Relaxed surfaces of Ti4CN3 (I4/mmm)

Miller indices refer to the conventional cell with roughly a = 4.3 Å, c = 8.5 Å. A slab's termination, or an adsorbate's site, needn't be the most stable one. Unless it was free, the lattice is the bulk crystal's, which may come from another functional.

A (001) slab (2 C, 6 N and 8 Ti atoms), relaxed in r2SCAN with the first 8 atoms held:
16
Lattice="4.2484 0 0 0 4.2484 0 0 0 21.1675" pbc="T T F"
N 0 0 9.546
Ti 2.124 0 9.546
Ti 0 2.124 9.546
C 2.124 2.124 9.546
Ti 2.124 2.124 11.621
Ti 0 0 11.742
N 2.124 0 11.682
N 0 2.124 11.682
N 2.124 0 7.38
N 0 2.124 7.38
Ti 0 0 7.549
Ti 2.124 2.124 7.526
Ti 2.124 0 13.702
Ti 0 2.124 13.702
N 2.124 2.124 13.785
C 0 0 13.893

A (001) slab (2 C, 6 N and 8 Ti atoms), relaxed in r2SCAN with the first 8 atoms held:
16
Lattice="4.2484 0 0 0 4.2484 0 0 0 21.1675" pbc="T T F"
N 2.124 0 6.13
N 0 2.124 6.13
Ti 0 0 6.299
Ti 2.124 2.124 6.276
N 0 0 8.296
Ti 2.124 0 8.296
Ti 0 2.124 8.296
C 2.124 2.124 8.296
Ti 0 0 10.362
Ti 2.124 2.124 10.373
N 2.124 0 10.459
N 0 2.124 10.459
Ti 2.124 0 12.435
Ti 0 2.124 12.435
N 2.124 2.124 12.528
C 0 0 12.615

A (001) slab (2 C, 6 N and 8 Ti atoms), relaxed in r2SCAN with the first 8 atoms held:
16
Lattice="4.2484 0 0 0 4.2484 0 0 0 21.1675" pbc="T T F"
C 0 0 6.024
N 2.124 2.124 6.132
Ti 2.124 0 6.215
Ti 0 2.124 6.215
Ti 0 0 8.175
N 2.124 0 8.236
N 0 2.124 8.236
Ti 2.124 2.124 8.296
Ti 2.124 0 10.317
Ti 0 2.124 10.317
N 0 0 10.393
C 2.124 2.124 10.4
Ti 0 0 12.357
Ti 2.124 2.124 12.385
N 2.124 0 12.526
N 0 2.124 12.526

A (001) slab with CO added as an adsorbate (5 C, 12 N, 1 O and 16 Ti atoms), relaxed in r2SCAN with the first 16 atoms held:
34
Lattice="4.2484 4.2484 0 -4.2484 4.2484 0 0 0 21.1675" pbc="T T F"
C 0 0 6.024
C 0 4.248 6.024
N -2.124 2.124 6.132
N 2.124 2.124 6.132
Ti 0 2.124 6.215
Ti -2.124 4.248 6.215
Ti 2.124 4.248 6.215
Ti 0 6.373 6.215
Ti 0 0 8.175
N 0 2.124 8.236
N -2.124 4.248 8.236
Ti 0 4.248 8.175
N 2.124 4.248 8.236
N 0 6.373 8.236
Ti -2.124 2.124 8.296
Ti 2.124 2.124 8.296
N 0 0 10.347
Ti 0 2.098 10.34
Ti -2.15 4.248 10.34
Ti 2.15 4.248 10.34
Ti 0 6.398 10.34
C -2.124 2.124 10.403
C 2.124 2.124 10.403
N 0 4.248 10.374
Ti 0 4.248 12.344
Ti -2.125 2.124 12.392
Ti 2.124 2.124 12.392
Ti -0.001 0 12.489
N 0 2.15 12.508
N -2.099 4.248 12.508
N 2.099 4.248 12.508
N 0 6.347 12.508
C -0.001 0 14.653
O 0 8.496 15.793

A (001) slab with CO added as an adsorbate (5 C, 12 N, 1 O and 16 Ti atoms), relaxed in r2SCAN with the first 16 atoms held:
34
Lattice="4.2484 4.2484 0 -4.2484 4.2484 0 0 0 21.1675" pbc="T T F"
N 0 2.124 6.13
N -2.124 4.248 6.13
N 2.124 4.248 6.13
N 0 6.373 6.13
Ti 0 0 6.299
Ti -2.124 2.124 6.276
Ti 2.124 2.124 6.276
Ti 0 4.248 6.299
N 0 0 8.296
C -2.124 2.124 8.296
Ti 0 2.124 8.296
C 2.124 2.124 8.296
Ti -2.124 4.248 8.296
N 0 4.248 8.296
Ti 2.124 4.248 8.296
Ti 0 6.373 8.296
Ti 2.124 2.149 10.38
N -2.124 4.249 10.444
Ti 0.031 4.248 10.378
N 2.124 4.249 10.422
Ti 4.218 4.248 10.378
Ti 2.124 6.348 10.38
N 0 2.124 10.456
N 0 6.373 10.456
Ti 0 2.124 12.432
Ti -2.124 4.249 12.418
Ti 0.001 6.373 12.432
N -2.124 2.137 12.518
Ti 2.124 4.249 12.525
N -2.124 6.36 12.518
C -4.234 4.249 12.607
C -0.013 4.249 12.607
C 2.127 4.234 14.715
O 2.128 4.218 15.85

A (001) slab with CO added as an adsorbate (5 C, 12 N, 1 O and 16 Ti atoms), relaxed in r2SCAN with the first 16 atoms held:
34
Lattice="4.2484 4.2484 0 -4.2484 4.2484 0 0 0 21.1675" pbc="T T F"
N 0 2.124 6.13
N -2.124 4.248 6.13
N 2.124 4.248 6.13
N 0 6.373 6.13
Ti 0 0 6.299
Ti -2.124 2.124 6.276
Ti 2.124 2.124 6.276
Ti 0 4.248 6.299
N 0 0 8.296
C -2.124 2.124 8.296
Ti 0 2.124 8.296
C 2.124 2.124 8.296
Ti -2.124 4.248 8.296
N 0 4.248 8.296
Ti 2.124 4.248 8.296
Ti 0 6.373 8.296
Ti 0 0 10.251
Ti -2.124 2.124 10.393
Ti 2.124 2.124 10.393
Ti 0 4.248 10.368
N 0 2.116 10.461
N -2.133 4.248 10.461
N 2.133 4.248 10.461
N 0 6.381 10.461
Ti 0 2.185 12.444
Ti -2.063 4.249 12.444
Ti 2.063 4.249 12.444
Ti 0 6.312 12.444
N -2.124 2.124 12.54
N 2.124 2.124 12.54
C 0 4.249 12.624
C -4.247 4.247 13.222
C -0.005 0.005 14.533
O -0.01 0.01 15.705

A (001) slab (4 C, 12 N and 16 Ti atoms), relaxed in r2SCAN with the first 16 atoms held:
32
Lattice="4.2484 4.2484 0 -4.2484 4.2484 0 0 0 21.1675" pbc="T T F"
N 0 2.124 6.13
N -2.124 4.248 6.13
N 2.124 4.248 6.13
N 0 6.373 6.13
Ti 0 0 6.299
Ti -2.124 2.124 6.276
Ti 2.124 2.124 6.276
Ti 0 4.248 6.299
N 0 0 8.296
C -2.124 2.124 8.296
Ti 0 2.124 8.296
C 2.124 2.124 8.296
Ti -2.124 4.248 8.296
N 0 4.248 8.296
Ti 2.124 4.248 8.296
Ti 0 6.373 8.296
Ti -0.001 0.001 10.357
Ti -2.125 2.125 10.372
Ti 2.124 2.125 10.372
Ti -0.001 4.249 10.358
N 0 2.125 10.454
N -2.125 4.249 10.454
N 2.124 4.249 10.454
N 0 6.373 10.454
Ti 0 2.124 12.432
Ti -2.124 4.248 12.432
Ti 2.124 4.248 12.432
Ti 0 6.373 12.432
N -2.124 2.124 12.523
N 2.124 2.124 12.523
C 0 0 12.615
C 0 4.248 12.614
